Relaxed structures: Mg2CdZn2S5

In Mg2CdZn2S5, every S atom was replaced by O or Se. Each began in the structure of Mg2CdZn2S5, and the atoms and the lattice relaxed within its symmetry.

Mg2CdZn2S5 (I-4m2), relaxed in PBEsol (VASP):
{"group": "I-4m2", "cell": {"a": 3.928, "c": 27.995}, "sites": [["Cd", "2a", 0, 0, 0], ["Mg", "4e", 0, 0, 0.3931], ["S", "2c", 0, 0.5, 0.25], ["S", "4f", 0, 0.5, 0.0558], ["S", "4f", 0, 0.5, 0.6584], ["Zn", "4e", 0, 0, 0.2043]]}

Mg2CdZn2S5 (I-4m2), relaxed in WC (SIESTA):
{"group": "I-4m2", "cell": {"a": 3.942, "c": 27.919}, "sites": [["Cd", "2a", 0, 0, 0], ["Mg", "4e", 0, 0, 0.3928], ["S", "2c", 0, 0.5, 0.25], ["S", "4f", 0, 0.5, 0.0555], ["S", "4f", 0, 0.5, 0.6593], ["Zn", "4e", 0, 0, 0.2046]]}

Mg2CdZn2O5 (I-4m2), relaxed in PBEsol (VASP):
{"group": "I-4m2", "cell": {"a": 3.3, "c": 23.216}, "sites": [["Cd", "2a", 0, 0, 0], ["Mg", "4e", 0, 0, 0.3915], ["O", "2c", 0, 0.5, 0.25], ["O", "4f", 0, 0.5, 0.0619], ["O", "4f", 0, 0.5, 0.6553], ["Zn", "4e", 0, 0, 0.2027]]}

Mg2CdZn2Se5 (I-4m2), relaxed in PBEsol (VASP):
{"group": "I-4m2", "cell": {"a": 4.126, "c": 29.396}, "sites": [["Cd", "2a", 0, 0, 0], ["Mg", "4e", 0, 0, 0.3937], ["Se", "2c", 0, 0.5, 0.25], ["Se", "4f", 0, 0.5, 0.055], ["Se", "4f", 0, 0.5, 0.658], ["Zn", "4e", 0, 0, 0.204]]}

Mg2CdZn2Se5 (I-4m2), relaxed in WC (SIESTA):
{"group": "I-4m2", "cell": {"a": 4.15, "c": 29.057}, "sites": [["Cd", "2a", 0, 0, 0], ["Mg", "4e", 0, 0, 0.3933], ["Se", "2c", 0, 0.5, 0.25], ["Se", "4f", 0, 0.5, 0.0549], ["Se", "4f", 0, 0.5, 0.6589], ["Zn", "4e", 0, 0, 0.2042]]}

Mg2CdZn2Se5 (I-4m2), held on the lattice of Mg2CdZn2S5, relaxed in PBEsol (VASP):
{"group": "I-4m2", "cell": {"a": 3.928, "c": 27.995}, "sites": [["Cd", "2a", 0, 0, 0], ["Mg", "4e", 0, 0, 0.3935], ["Se", "2c", 0, 0.5, 0.25], ["Se", "4f", 0, 0.5, 0.0558], ["Se", "4f", 0, 0.5, 0.6577], ["Zn", "4e", 0, 0, 0.2039]]}
